Relaxed structures from a DFT study of these cases:
- tricarbonyl(trimethylenemethane)ruthenium adsorbed on a full inhibitor layer of hexafluoroacetylacetone (enol) (bound by Hhfac → C5HO2F6* + ½ H2; 2.7 per nm²) on bare Cu(111)
- the reaction Ru(tmm)(CO)3 → Ru(tmm)(CO)2* + CO* (Ru(tmm)(CO)3 = tricarbonyl(trimethylenemethane)ruthenium) at a full inhibitor layer of hexafluoroacetylacetone (enol) (bound by Hhfac → C5HO2F6* + ½ H2; 2.7 per nm²) on bare Cu(111)
- the reaction [C5HF6O2]* + Ru(tmm)(CO)3 → [C5HF6O2]Ru(tmm)(CO)2* + CO (Ru(tmm)(CO)3 = tricarbonyl(trimethylenemethane)ruthenium) at a full inhibitor layer of hexafluoroacetylacetone (enol) (bound by Hhfac → C5HO2F6* + ½ H2; 2.7 per nm²) on bare Cu(111)
- tricarbonyl(trimethylenemethane)ruthenium adsorbed on a full inhibitor layer of hexafluoroacetylacetone (enol) (bound by Hhfac → C5HO2F6* + ½ H2; 2.7 per nm²), less one molecule per cell, on bare Cu(111)
- the reaction Ru(tmm)(CO)3 → Ru(tmm)(CO)2* + CO* (Ru(tmm)(CO)3 = tricarbonyl(trimethylenemethane)ruthenium) at a full inhibitor layer of hexafluoroacetylacetone (enol) (bound by Hhfac → C5HO2F6* + ½ H2; 2.7 per nm²), less one molecule per cell, on bare Cu(111)

They can include metastable forms and reference structures, such as a clean host or a free molecule. Learned potentials proposed many of the starting structures, and made any amorphous part.

A slab (C27Cu108F24H10O11Ru), relaxed in r2SCAN+rVV10 with the first 54 atoms held:
181
Lattice="13.0813 0 0 -6.5407 11.3288 0 0 0 30" pbc="T T F"
Cu 2.907 0 6
Cu 7.267 0 6
Cu 11.628 0 6
Cu 0.727 1.259 6
Cu 5.087 1.259 6
Cu 9.448 1.259 6
Cu -1.454 2.518 6
Cu 2.907 2.518 6
Cu 7.267 2.518 6
Cu 0.727 3.776 6
Cu 5.087 3.776 6
Cu 9.448 3.776 6
Cu -1.454 5.035 6
Cu 2.907 5.035 6
Cu 7.267 5.035 6
Cu -3.634 6.294 6
Cu 0.727 6.294 6
Cu 5.087 6.294 6
Cu -1.454 7.553 6
Cu 2.907 7.553 6
Cu 7.267 7.553 6
Cu -3.634 8.811 6
Cu 0.727 8.811 6
Cu 5.087 8.811 6
Cu -5.814 10.07 6
Cu -1.453 10.07 6
Cu 2.907 10.07 6
Cu 1.454 0 8.056
Cu 5.814 0 8.056
Cu 10.174 0 8.056
Cu -0.727 1.259 8.056
Cu 3.634 1.259 8.056
Cu 7.994 1.259 8.056
Cu 1.454 2.518 8.056
Cu 5.814 2.518 8.056
Cu 10.174 2.518 8.056
Cu -0.727 3.776 8.056
Cu 3.634 3.776 8.056
Cu 7.994 3.776 8.056
Cu -2.907 5.035 8.056
Cu 1.454 5.035 8.056
Cu 5.814 5.035 8.056
Cu -0.727 6.294 8.056
Cu 3.634 6.294 8.056
Cu 7.994 6.294 8.056
Cu -2.907 7.553 8.056
Cu 1.454 7.553 8.056
Cu 5.814 7.553 8.056
Cu -5.087 8.811 8.056
Cu -0.727 8.811 8.056
Cu 3.634 8.811 8.056
Cu -2.907 10.07 8.056
Cu 1.454 10.07 8.056
Cu 5.814 10.07 8.056
Cu 2.184 1.239 10.094
Cu 10.889 1.238 10.091
Cu 6.512 1.26 10.118
Cu 0.004 2.494 10.09
Cu 4.356 2.483 10.125
Cu 8.715 2.517 10.128
Cu 2.176 3.754 10.088
Cu 6.528 3.764 10.098
Cu 10.877 3.767 10.099
Cu -0.014 5.017 10.069
Cu 4.349 5.018 10.081
Cu 8.705 5.004 10.118
Cu -2.196 6.274 10.07
Cu 2.177 6.293 10.102
Cu 6.53 6.266 10.1
Cu 8.71 7.54 10.067
Cu -0.001 7.552 10.098
Cu 4.33 7.552 10.131
Cu -2.182 8.809 10.091
Cu 2.162 8.797 10.145
Cu 6.525 8.794 10.088
Cu -0.01 10.047 10.114
Cu -4.374 10.061 10.108
Cu 4.36 10.053 10.1
Cu 2.175 11.315 10.078
Cu 6.534 11.311 10.125
Cu -2.174 11.316 10.16
Cu 7.265 0.015 12.066
Cu 11.666 0.022 12.126
Cu 0.708 1.265 12.138
Cu 9.425 1.275 12.113
Cu -1.437 2.518 12.077
Cu 2.897 2.549 12.121
Cu 7.259 2.5 12.133
Cu 0.708 3.79 12.095
Cu 5.048 3.787 12.108
Cu -1.446 5.036 12.111
Cu 2.887 5.02 12.118
Cu -3.635 6.295 12.091
Cu 0.699 6.252 12.088
Cu 5.061 6.27 12.103
Cu -1.482 7.493 12.075
Cu 7.287 7.502 12.087
Cu -3.647 8.765 12.103
Cu 5.07 8.753 12.134
Cu 7.286 10.025 12.138
Cu 2.884 10.055 12.094
Cu -3.638 11.257 12.145
Cu 9.464 3.781 12.21
Cu 7.252 5.037 12.154
Cu 2.883 7.503 12.238
Cu 0.709 8.778 12.193
Cu -1.489 10.029 12.18
Cu 5.074 1.264 12.26
O 2.136 1.241 13.73
O 3.767 11.088 13.712
O 6.016 9.327 13.885
O -0.472 9.466 13.919
O 7.024 4.059 13.954
O 2.076 8.162 14.119
O 9.949 3.824 14.153
O 5.09 1.216 14.289
C 2.175 1.646 14.949
F 5.52 6.29 14.901
F 0.571 3.341 14.964
C 7.247 4.691 15.034
F 2.673 5.635 15.032
C -0.647 8.847 15.008
C 3.726 10.808 14.962
F 1.426 11.275 14.986
F -0.171 1.307 15.107
C 1.513 7.689 15.146
F -2.763 7.828 15.108
C 5.772 9.488 15.113
C 9.69 4.475 15.193
F -2.725 9.99 15.224
F -1.187 5.316 15.291
C 4.602 1.476 15.404
C 0.829 2.123 15.484
F 7.636 8.08 15.541
C -2.067 8.884 15.585
C 9.101 0.144 15.681
F 9.319 1.467 15.748
F 5.009 4.344 15.717
C 8.456 4.933 15.665
C 5.98 5.269 15.671
C 0.266 8.032 15.666
C 4.644 10.077 15.687
C 3.27 1.753 15.767
C 2.304 6.602 15.889
C -2.15 4.764 16.052
C 6.883 9.046 16.068
F 6.751 2.049 16.259
F -5.388 10.097 16.326
F 3.418 7.124 16.429
C 5.608 1.435 16.575
F -1.67 3.618 16.561
H 8.445 5.494 16.587
H -0.056 7.551 16.577
H 3.095 2.062 16.785
F 0.793 2.228 16.814
H 4.521 10.017 16.758
F 5.894 0.146 16.861
F 6.156 5.743 16.903
F 1.612 6.02 16.876
F -2.084 8.805 16.922
F 2.372 11.014 16.921
F -2.379 5.597 17.073
F 6.394 8.614 17.236
F 5.144 1.998 17.698
H -3.276 10.814 17.884
H 1.971 0.649 18.48
O 8.795 7.256 18.476
C -3.806 11.249 18.722
C -4.361 8.185 19.141
H -1.718 9.785 19.487
O 5.63 10.259 19.763
C 3.391 0.004 19.989
C 6.735 10.042 19.968
Ru -4.477 9.748 20.233
C -2.285 10.236 20.292
H 1.805 1.194 20.87
C 2.56 0.443 21.067
H -1.847 10.174 21.28
C -4.588 8.833 21.912
H 2.955 0.416 22.075
O -4.635 8.312 22.929

A slab (C27Cu108F24H10O11Ru), relaxed in r2SCAN+rVV10 with the first 54 atoms held:
181
Lattice="13.0813 0 0 -6.5407 11.3288 0 0 0 30" pbc="T T F"
Cu 2.907 0 6
Cu 7.267 0 6
Cu 11.628 0 6
Cu 0.727 1.259 6
Cu 5.087 1.259 6
Cu 9.448 1.259 6
Cu -1.454 2.518 6
Cu 2.907 2.518 6
Cu 7.267 2.518 6
Cu 0.727 3.776 6
Cu 5.087 3.776 6
Cu 9.448 3.776 6
Cu -1.454 5.035 6
Cu 2.907 5.035 6
Cu 7.267 5.035 6
Cu -3.634 6.294 6
Cu 0.727 6.294 6
Cu 5.087 6.294 6
Cu -1.454 7.553 6
Cu 2.907 7.553 6
Cu 7.267 7.553 6
Cu -3.634 8.811 6
Cu 0.727 8.811 6
Cu 5.087 8.811 6
Cu -5.814 10.07 6
Cu -1.453 10.07 6
Cu 2.907 10.07 6
Cu 1.454 0 8.056
Cu 5.814 0 8.056
Cu 10.174 0 8.056
Cu -0.727 1.259 8.056
Cu 3.634 1.259 8.056
Cu 7.994 1.259 8.056
Cu 1.454 2.518 8.056
Cu 5.814 2.518 8.056
Cu 10.174 2.518 8.056
Cu -0.727 3.776 8.056
Cu 3.634 3.776 8.056
Cu 7.994 3.776 8.056
Cu -2.907 5.035 8.056
Cu 1.454 5.035 8.056
Cu 5.814 5.035 8.056
Cu -0.727 6.294 8.056
Cu 3.634 6.294 8.056
Cu 7.994 6.294 8.056
Cu -2.907 7.553 8.056
Cu 1.454 7.553 8.056
Cu 5.814 7.553 8.056
Cu -5.087 8.811 8.056
Cu -0.727 8.811 8.056
Cu 3.634 8.811 8.056
Cu -2.907 10.07 8.056
Cu 1.454 10.07 8.056
Cu 5.814 10.07 8.056
Cu 2.184 1.241 10.096
Cu 10.891 1.24 10.091
Cu 6.514 1.261 10.116
Cu 0.005 2.495 10.091
Cu 4.356 2.485 10.124
Cu 8.716 2.52 10.125
Cu 2.177 3.756 10.089
Cu 6.529 3.766 10.097
Cu 10.879 3.768 10.1
Cu -0.012 5.019 10.07
Cu 4.35 5.02 10.081
Cu 8.707 5.005 10.118
Cu -2.194 6.275 10.07
Cu 2.178 6.295 10.103
Cu 6.531 6.268 10.099
Cu 8.712 7.541 10.067
Cu 0 7.553 10.098
Cu 4.331 7.554 10.131
Cu -2.18 8.809 10.091
Cu 2.162 8.798 10.146
Cu 6.526 8.796 10.089
Cu -0.009 10.048 10.113
Cu -4.372 10.062 10.108
Cu 4.362 10.054 10.1
Cu 2.176 11.316 10.076
Cu 6.536 11.313 10.126
Cu -2.173 11.317 10.158
Cu 7.268 0.016 12.064
Cu 11.665 0.022 12.128
Cu 0.709 1.266 12.141
Cu 9.427 1.277 12.105
Cu -1.435 2.518 12.081
Cu 7.261 2.501 12.131
Cu 2.896 2.55 12.124
Cu 0.709 3.789 12.099
Cu 5.048 3.788 12.106
Cu -1.444 5.036 12.112
Cu 2.886 5.02 12.119
Cu -3.632 6.295 12.093
Cu 0.699 6.251 12.088
Cu 5.061 6.271 12.102
Cu -1.481 7.492 12.075
Cu 7.29 7.503 12.086
Cu -3.645 8.766 12.103
Cu 5.073 8.755 12.135
Cu 7.287 10.027 12.137
Cu 2.885 10.058 12.093
Cu -3.636 11.259 12.146
Cu 9.467 3.782 12.213
Cu 7.254 5.039 12.151
Cu 2.883 7.505 12.243
Cu 0.711 8.78 12.193
Cu -1.487 10.031 12.177
Cu 5.075 1.265 12.251
O 2.145 1.224 13.735
O 3.777 11.054 13.722
O 7.012 4.061 13.941
O 6.034 9.293 13.891
O -0.452 9.443 13.911
O 2.104 8.137 14.137
O 9.928 3.784 14.163
O 5.086 1.235 14.274
F 5.504 6.287 14.872
C 2.177 1.579 14.968
C 7.236 4.693 15.023
F 2.656 5.583 15.018
C -0.632 8.823 15
C 3.727 10.755 14.965
F 1.432 11.258 14.977
F -0.172 1.228 15.074
F 0.573 3.265 15.092
C 1.522 7.651 15.147
F -2.754 7.818 15.116
C 5.782 9.45 15.119
C 9.674 4.445 15.198
F -2.7 9.982 15.205
F -1.192 5.253 15.304
C 4.609 1.473 15.399
C 0.823 2.013 15.524
F 7.631 8.032 15.579
C -2.049 8.874 15.581
C 9.101 0.082 15.691
F 5 4.348 15.709
C 8.443 4.922 15.66
C 5.968 5.277 15.654
C 0.27 7.996 15.657
C 4.645 10.021 15.688
F 9.34 1.397 15.813
C 3.273 1.687 15.787
C 2.291 6.544 15.885
C -2.168 4.722 16.064
C 6.901 9.03 16.074
F 6.774 2.078 16.185
F -5.346 10.083 16.267
F 3.408 7.047 16.44
C 5.639 1.477 16.547
F -1.709 3.576 16.589
H 8.432 5.486 16.579
H -0.062 7.512 16.562
H 3.095 1.956 16.817
H 4.511 9.948 16.757
F 5.933 0.2 16.876
F 0.772 2.014 16.857
F 6.144 5.765 16.879
F 1.585 5.96 16.859
F -2.064 8.812 16.915
F 2.348 10.908 16.911
F -2.393 5.57 17.075
F 6.433 8.667 17.272
F 5.198 2.084 17.658
H -3.652 10.808 17.903
O 8.647 7.164 18.428
H -5.911 10.631 18.871
C -3.272 11.006 18.897
H -2.239 11.32 18.962
C -4.205 8.01 19.165
C -5.482 10.824 19.846
C 2.356 0.089 19.918
Ru -3.809 9.424 20.385
C -2.017 8.862 20.746
H -6.183 11.002 20.652
O -0.932 8.559 20.942
C 2.918 0.167 21.231
H 3.941 0.502 21.341
C -4.637 8.624 21.915
H 2.26 0.357 22.069
O 7.936 8.179 22.837

A slab (C27Cu108F24H10O11Ru), relaxed in r2SCAN+rVV10 with the first 54 atoms held:
181
Lattice="13.0813 0 0 -6.5407 11.3288 0 0 0 30" pbc="T T F"
Cu 2.907 0 6
Cu 7.267 0 6
Cu 11.628 0 6
Cu 0.727 1.259 6
Cu 5.087 1.259 6
Cu 9.448 1.259 6
Cu -1.454 2.518 6
Cu 2.907 2.518 6
Cu 7.267 2.518 6
Cu 0.727 3.776 6
Cu 5.087 3.776 6
Cu 9.448 3.776 6
Cu -1.454 5.035 6
Cu 2.907 5.035 6
Cu 7.267 5.035 6
Cu -3.634 6.294 6
Cu 0.727 6.294 6
Cu 5.087 6.294 6
Cu -1.454 7.553 6
Cu 2.907 7.553 6
Cu 7.267 7.553 6
Cu -3.634 8.811 6
Cu 0.727 8.811 6
Cu 5.087 8.811 6
Cu -5.814 10.07 6
Cu -1.453 10.07 6
Cu 2.907 10.07 6
Cu 1.454 0 8.056
Cu 5.814 0 8.056
Cu 10.174 0 8.056
Cu -0.727 1.259 8.056
Cu 3.634 1.259 8.056
Cu 7.994 1.259 8.056
Cu 1.454 2.518 8.056
Cu 5.814 2.518 8.056
Cu 10.174 2.518 8.056
Cu -0.727 3.776 8.056
Cu 3.634 3.776 8.056
Cu 7.994 3.776 8.056
Cu -2.907 5.035 8.056
Cu 1.454 5.035 8.056
Cu 5.814 5.035 8.056
Cu -0.727 6.294 8.056
Cu 3.634 6.294 8.056
Cu 7.994 6.294 8.056
Cu -2.907 7.553 8.056
Cu 1.454 7.553 8.056
Cu 5.814 7.553 8.056
Cu -5.087 8.811 8.056
Cu -0.727 8.811 8.056
Cu 3.634 8.811 8.056
Cu -2.907 10.07 8.056
Cu 1.454 10.07 8.056
Cu 5.814 10.07 8.056
Cu 10.899 1.247 10.129
Cu 2.192 1.265 10.124
Cu 6.531 1.257 10.088
Cu -0.029 2.501 10.101
Cu 4.332 2.507 10.121
Cu 8.725 2.517 10.102
Cu 10.89 3.743 10.117
Cu 2.186 3.757 10.129
Cu 6.532 3.759 10.082
Cu -0.013 5.027 10.092
Cu 4.355 5.049 10.129
Cu 8.716 5.016 10.099
Cu -2.194 6.28 10.063
Cu 2.175 6.279 10.084
Cu 6.505 6.288 10.114
Cu -0.002 7.528 10.079
Cu 4.356 7.532 10.145
Cu 8.72 7.512 10.1
Cu -2.19 8.807 10.081
Cu 2.187 8.804 10.116
Cu 6.533 8.797 10.095
Cu 4.344 10.049 10.119
Cu -4.374 10.068 10.106
Cu -0.025 10.059 10.073
Cu -2.194 11.32 10.083
Cu 2.19 11.305 10.108
Cu 6.53 11.309 10.088
Cu 11.62 0.008 12.105
Cu 9.446 1.204 12.108
Cu 0.73 1.257 12.08
Cu 5.088 1.278 12.093
Cu 7.224 2.527 12.098
Cu 0.702 3.757 12.088
Cu 5.08 3.784 12.108
Cu -1.441 5.031 12.121
Cu 2.919 4.998 12.128
Cu 7.236 5.036 12.091
Cu 0.677 6.285 12.104
Cu 7.293 7.514 12.114
Cu -1.471 7.557 12.093
Cu 2.892 7.567 12.12
Cu 5.084 8.746 12.126
Cu -3.639 8.768 12.096
Cu 0.681 8.81 12.069
Cu -5.777 10.033 12.126
Cu -1.467 10.033 12.116
Cu -3.683 11.305 12.126
Cu 0.703 11.292 12.053
Cu 9.449 3.821 12.183
Cu 9.45 6.285 12.212
Cu 2.886 10.05 12.244
Cu 2.887 2.525 12.317
Cu 11.638 2.495 12.256
Cu 5.09 6.276 12.327
C -2.762 5.127 13.578
O 4.291 0.108 13.691
O 8.63 2.333 13.671
O 2.099 6.331 13.674
O 5.824 10.088 13.672
O 11.501 2.187 14.319
O 2.929 9.838 14.29
O 2.825 2.659 14.453
O 4.946 6.705 14.472
F 6.218 2.387 14.656
O -2.665 5.002 14.742
F 1.22 0.275 14.853
F -0.273 6.972 14.911
C 5.832 10.279 14.943
F 0.249 11.04 14.857
C 4.504 0.197 14.955
C 8.576 2.359 14.952
F 0.171 4.859 15.01
C 2 6.338 14.955
O 7.975 6.778 14.953
F -1.111 9.363 15.034
F -5.031 9.503 15.243
C 10.985 2.243 15.449
C 0.574 6.069 15.438
C 3.425 9.974 15.424
C -0.913 10.625 15.431
C 3.193 2.207 15.549
C 7.206 2.723 15.511
C -5.848 10.538 15.491
F 7.141 4.052 15.647
C 4.369 6.707 15.574
C 9.625 2.253 15.826
C 4.756 10.261 15.795
C 3.934 1.048 15.86
C 2.999 6.542 15.87
C 8.602 6.588 15.901
F 0.12 2.15 16.304
F 1.4 9.065 16.299
C 2.453 9.821 16.621
F 6.943 2.152 16.685
C -1.139 2.387 16.654
F 1.986 3.962 16.661
F 6.127 7.893 16.698
F -0.742 10.643 16.749
C 2.965 3.08 16.806
F 0.433 6.117 16.764
C 5.278 6.861 16.832
H 4.959 10.384 16.848
F -5.818 10.777 16.803
H 4.222 0.921 16.892
H 9.4 2.285 16.882
H 2.714 6.536 16.909
F 6.005 5.759 17.014
F 2.005 11.025 17.015
F 4.102 3.765 17.064
H -2.879 9.057 17.101
F -1.211 3.631 17.165
H -1.288 8.143 17.283
Ru -3.42 6.269 17.426
C -2.336 8.23 17.54
F 11.618 1.536 17.647
F 3.048 9.258 17.683
F 2.689 2.339 17.889
F 4.583 7.066 17.961
C 8.764 4.746 18.068
H -4.82 8.416 18.386
O 8.185 3.9 18.593
C -4.242 7.619 18.837
C -2.794 7.695 18.775
H -1.093 6.381 19.064
C -2.148 6.53 19.269
H 8.379 7.135 19.691
H -2.539 6.046 20.154

A slab (C27Cu108F24H10O11Ru), relaxed in r2SCAN+rVV10 with the first 54 atoms held:
181
Lattice="13.0813 0 0 -6.5407 11.3288 0 0 0 30" pbc="T T F"
Cu 2.907 0 6
Cu 7.267 0 6
Cu 11.628 0 6
Cu 0.727 1.259 6
Cu 5.087 1.259 6
Cu 9.448 1.259 6
Cu -1.454 2.518 6
Cu 2.907 2.518 6
Cu 7.267 2.518 6
Cu 0.727 3.776 6
Cu 5.087 3.776 6
Cu 9.448 3.776 6
Cu -1.454 5.035 6
Cu 2.907 5.035 6
Cu 7.267 5.035 6
Cu -3.634 6.294 6
Cu 0.727 6.294 6
Cu 5.087 6.294 6
Cu -1.454 7.553 6
Cu 2.907 7.553 6
Cu 7.267 7.553 6
Cu -3.634 8.811 6
Cu 0.727 8.811 6
Cu 5.087 8.811 6
Cu -5.814 10.07 6
Cu -1.453 10.07 6
Cu 2.907 10.07 6
Cu 1.454 0 8.056
Cu 5.814 0 8.056
Cu 10.174 0 8.056
Cu -0.727 1.259 8.056
Cu 3.634 1.259 8.056
Cu 7.994 1.259 8.056
Cu 1.454 2.518 8.056
Cu 5.814 2.518 8.056
Cu 10.174 2.518 8.056
Cu -0.727 3.776 8.056
Cu 3.634 3.776 8.056
Cu 7.994 3.776 8.056
Cu -2.907 5.035 8.056
Cu 1.454 5.035 8.056
Cu 5.814 5.035 8.056
Cu -0.727 6.294 8.056
Cu 3.634 6.294 8.056
Cu 7.994 6.294 8.056
Cu -2.907 7.553 8.056
Cu 1.454 7.553 8.056
Cu 5.814 7.553 8.056
Cu -5.087 8.811 8.056
Cu -0.727 8.811 8.056
Cu 3.634 8.811 8.056
Cu -2.907 10.07 8.056
Cu 1.454 10.07 8.056
Cu 5.814 10.07 8.056
Cu 2.188 1.26 10.121
Cu 6.528 1.257 10.102
Cu 10.894 1.259 10.137
Cu -0.033 2.508 10.107
Cu 4.334 2.496 10.126
Cu 8.709 2.504 10.088
Cu 2.188 3.748 10.133
Cu 6.534 3.753 10.087
Cu 10.89 3.751 10.119
Cu 0.002 5.027 10.091
Cu 4.353 5.039 10.122
Cu 8.72 5.022 10.108
Cu -2.207 6.278 10.094
Cu 2.174 6.276 10.093
Cu 6.511 6.28 10.102
Cu 0.004 7.523 10.085
Cu 4.353 7.532 10.131
Cu 8.721 7.518 10.087
Cu -2.184 8.803 10.084
Cu 2.189 8.807 10.115
Cu 6.526 8.803 10.08
Cu -4.375 10.068 10.097
Cu -0.02 10.058 10.075
Cu 4.344 10.057 10.113
Cu -2.189 11.32 10.089
Cu 2.189 11.309 10.109
Cu 6.527 11.314 10.085
Cu 11.615 0.022 12.106
Cu 9.433 1.221 12.121
Cu 0.73 1.26 12.083
Cu 5.099 1.272 12.135
Cu 7.228 2.509 12.141
Cu 0.711 3.757 12.101
Cu 5.083 3.764 12.11
Cu 9.454 3.784 12.117
Cu -1.444 5.026 12.099
Cu 2.91 4.986 12.13
Cu 7.234 5.02 12.082
Cu 0.68 6.274 12.138
Cu -1.458 7.537 12.094
Cu 7.275 7.528 12.07
Cu 2.885 7.571 12.117
Cu -3.641 8.78 12.074
Cu 0.688 8.802 12.069
Cu 5.07 8.756 12.106
Cu -5.782 10.042 12.112
Cu -1.451 10.021 12.109
Cu -3.677 11.311 12.121
Cu 0.712 11.305 12.063
Cu 5.085 6.263 12.246
Cu 9.441 6.284 12.21
Cu 2.881 10.063 12.235
Cu -1.447 2.52 12.26
Cu 2.897 2.504 12.305
O 8.678 2.563 13.745
O 2.166 6.373 13.712
O 5.81 10.048 13.66
O -2.178 11.207 13.677
C 9.446 6.068 14.02
O 11.566 2.293 14.306
O 5.064 6.692 14.257
O 2.912 10.068 14.272
O 3.119 2.428 14.432
F -0.263 9.688 14.835
F 1.25 0.138 14.932
C 5.835 10.196 14.937
C 8.693 2.779 15.01
C 2.169 6.39 14.996
C -2.117 11.116 14.962
F 6.897 4.303 15.073
F 0.306 4.956 15.126
O 9.455 5.895 15.148
F -2.214 8.767 15.075
F -5.041 9.33 15.11
F 6.418 2.198 15.221
F -0.082 7.078 15.203
C 11.109 2.506 15.444
C 4.586 6.715 15.406
C -1.459 9.829 15.436
C 3.406 10.247 15.403
C 3.406 1.951 15.54
C -5.829 10.357 15.479
C 7.321 3.125 15.584
C 0.786 6.126 15.594
C 9.782 2.753 15.848
C 3.246 6.595 15.826
C 4.761 10.296 15.79
C 3.984 0.702 15.873
F 6.819 7.156 16.114
F 7.986 0.004 16.181
F 0.269 2.244 16.185
F 2.413 3.896 16.512
C 2.363 10.416 16.53
C -0.96 2.497 16.612
C 5.605 6.844 16.566
F 1.726 9.256 16.746
C 3.178 2.842 16.782
F -1.274 9.769 16.752
H 4.974 10.437 16.837
F -5.765 10.47 16.804
H 4.119 0.479 16.922
H 9.611 2.943 16.899
F 7.31 3.223 16.91
F 0.772 6.089 16.924
H 3.058 6.603 16.89
H -3.632 7.917 17.125
F 4.369 3.299 17.221
H -2.174 6.815 17.231
F -0.957 3.68 17.254
F 5.693 5.698 17.252
F 5.232 7.8 17.444
F 11.792 1.559 17.524
C -3.047 7.228 17.723
F 2.902 10.808 17.691
F 2.613 2.161 17.787
C 9.349 6.426 18.72
H 7.686 7.81 18.794
H -1.986 5.188 19.041
O -3.21 10.819 19.069
C 8.314 7.148 19.376
O 0.343 8.104 19.351
C -2.997 9.733 19.388
C -2.836 5.661 19.515
C -0.786 8.045 19.555
Ru -2.666 7.906 19.686
H 7.875 6.744 20.283
H 9.884 5.202 20.43

A slab (C20Cu108F24H4O8), relaxed in r2SCAN+rVV10 with the first 54 atoms held:
164
Lattice="13.0813 0 0 -6.5407 11.3288 0 0 0 25" pbc="T T F"
Cu 2.907 0 6
Cu 7.267 0 6
Cu 11.628 0 6
Cu 0.727 1.259 6
Cu 5.087 1.259 6
Cu 9.448 1.259 6
Cu -1.454 2.518 6
Cu 2.907 2.518 6
Cu 7.267 2.518 6
Cu 0.727 3.776 6
Cu 5.087 3.776 6
Cu 9.448 3.776 6
Cu -1.454 5.035 6
Cu 2.907 5.035 6
Cu 7.267 5.035 6
Cu -3.634 6.294 6
Cu 0.727 6.294 6
Cu 5.087 6.294 6
Cu -1.454 7.553 6
Cu 2.907 7.553 6
Cu 7.267 7.553 6
Cu -3.634 8.811 6
Cu 0.727 8.811 6
Cu 5.087 8.811 6
Cu -5.814 10.07 6
Cu -1.453 10.07 6
Cu 2.907 10.07 6
Cu 1.454 0 8.056
Cu 5.814 0 8.056
Cu 10.174 0 8.056
Cu -0.727 1.259 8.056
Cu 3.634 1.259 8.056
Cu 7.994 1.259 8.056
Cu 1.454 2.518 8.056
Cu 5.814 2.518 8.056
Cu 10.174 2.518 8.056
Cu -0.727 3.776 8.056
Cu 3.634 3.776 8.056
Cu 7.994 3.776 8.056
Cu -2.907 5.035 8.056
Cu 1.454 5.035 8.056
Cu 5.814 5.035 8.056
Cu -0.727 6.294 8.056
Cu 3.634 6.294 8.056
Cu 7.994 6.294 8.056
Cu -2.907 7.553 8.056
Cu 1.454 7.553 8.056
Cu 5.814 7.553 8.056
Cu -5.087 8.811 8.056
Cu -0.727 8.811 8.056
Cu 3.634 8.811 8.056
Cu -2.907 10.07 8.056
Cu 1.454 10.07 8.056
Cu 5.814 10.07 8.056
Cu 2.19 1.259 10.122
Cu 6.53 1.26 10.1
Cu 10.897 1.259 10.138
Cu -0.032 2.506 10.107
Cu 4.335 2.5 10.124
Cu 8.714 2.507 10.093
Cu 2.185 3.749 10.133
Cu 10.894 3.749 10.122
Cu 6.537 3.759 10.092
Cu -0.003 5.026 10.097
Cu 4.35 5.04 10.119
Cu 8.716 5.014 10.092
Cu -2.193 6.279 10.077
Cu 2.17 6.277 10.092
Cu 6.509 6.281 10.103
Cu -0.001 7.525 10.089
Cu 4.351 7.533 10.127
Cu 8.713 7.532 10.069
Cu -2.184 8.803 10.087
Cu 2.186 8.809 10.112
Cu 6.528 8.799 10.088
Cu -4.371 10.064 10.105
Cu -0.021 10.061 10.075
Cu 4.345 10.056 10.112
Cu -2.188 11.32 10.089
Cu 2.191 11.312 10.11
Cu 6.53 11.312 10.086
Cu 11.616 0.024 12.103
Cu 9.437 1.227 12.123
Cu 0.729 1.264 12.082
Cu 5.1 1.27 12.127
Cu 7.23 2.512 12.138
Cu 0.704 3.762 12.103
Cu 5.092 3.769 12.108
Cu 9.45 3.814 12.131
Cu -1.469 5.04 12.118
Cu 2.911 4.989 12.127
Cu 7.263 5.033 12.096
Cu 0.67 6.274 12.142
Cu 9.445 6.28 12.124
Cu -1.478 7.522 12.11
Cu 7.3 7.516 12.088
Cu 2.883 7.572 12.11
Cu -3.643 8.755 12.092
Cu 0.68 8.8 12.07
Cu 5.076 8.755 12.105
Cu -5.778 10.035 12.118
Cu -1.456 10.015 12.114
Cu -3.678 11.308 12.122
Cu 0.709 11.304 12.064
Cu 5.095 6.262 12.235
Cu 2.88 10.066 12.227
Cu -1.454 2.531 12.272
Cu 2.9 2.507 12.302
O 8.683 2.542 13.731
O 2.167 6.388 13.699
O 5.812 10.073 13.659
O -2.21 11.198 13.683
O 5.049 6.762 14.222
O 11.598 2.325 14.329
O 2.915 10.033 14.257
O 3.154 2.471 14.413
F 1.18 0.338 14.852
F -0.321 9.668 14.866
C 5.826 10.305 14.924
C 8.705 2.862 14.974
F 6.966 4.45 15.029
C 2.172 6.424 14.983
C -2.148 11.123 14.967
F 0.325 4.972 15.131
F -2.282 8.774 15.122
F -5.016 9.555 15.146
F 6.404 2.361 15.152
F -0.08 7.091 15.196
C 11.123 2.61 15.442
C 4.581 6.803 15.375
C 3.395 10.302 15.377
C 3.436 1.997 15.524
C 7.337 3.251 15.532
C -1.518 9.828 15.463
C -5.849 10.559 15.458
C 0.795 6.151 15.588
C 9.794 2.91 15.808
C 3.247 6.663 15.805
C 4.745 10.419 15.766
C 3.982 0.737 15.866
F 7.958 0.078 16.071
F 6.797 7.348 16.055
F 0.262 2.366 16.263
F 2.448 3.946 16.488
C 5.606 6.98 16.521
C 2.338 10.517 16.481
C -0.983 2.617 16.643
F 1.706 9.364 16.749
C 3.237 2.911 16.754
H 9.617 3.165 16.843
F -1.332 9.793 16.782
H 4.947 10.63 16.803
F -5.799 10.751 16.774
H 4.127 0.527 16.915
F 7.313 3.337 16.859
F 0.794 6.12 16.919
H 3.065 6.683 16.87
F 4.433 3.394 17.147
F 5.755 5.833 17.2
F -1.011 3.796 17.284
F 5.198 7.91 17.408
F 11.74 1.675 17.542
F 2.856 10.973 17.628
F 2.713 2.244 17.794
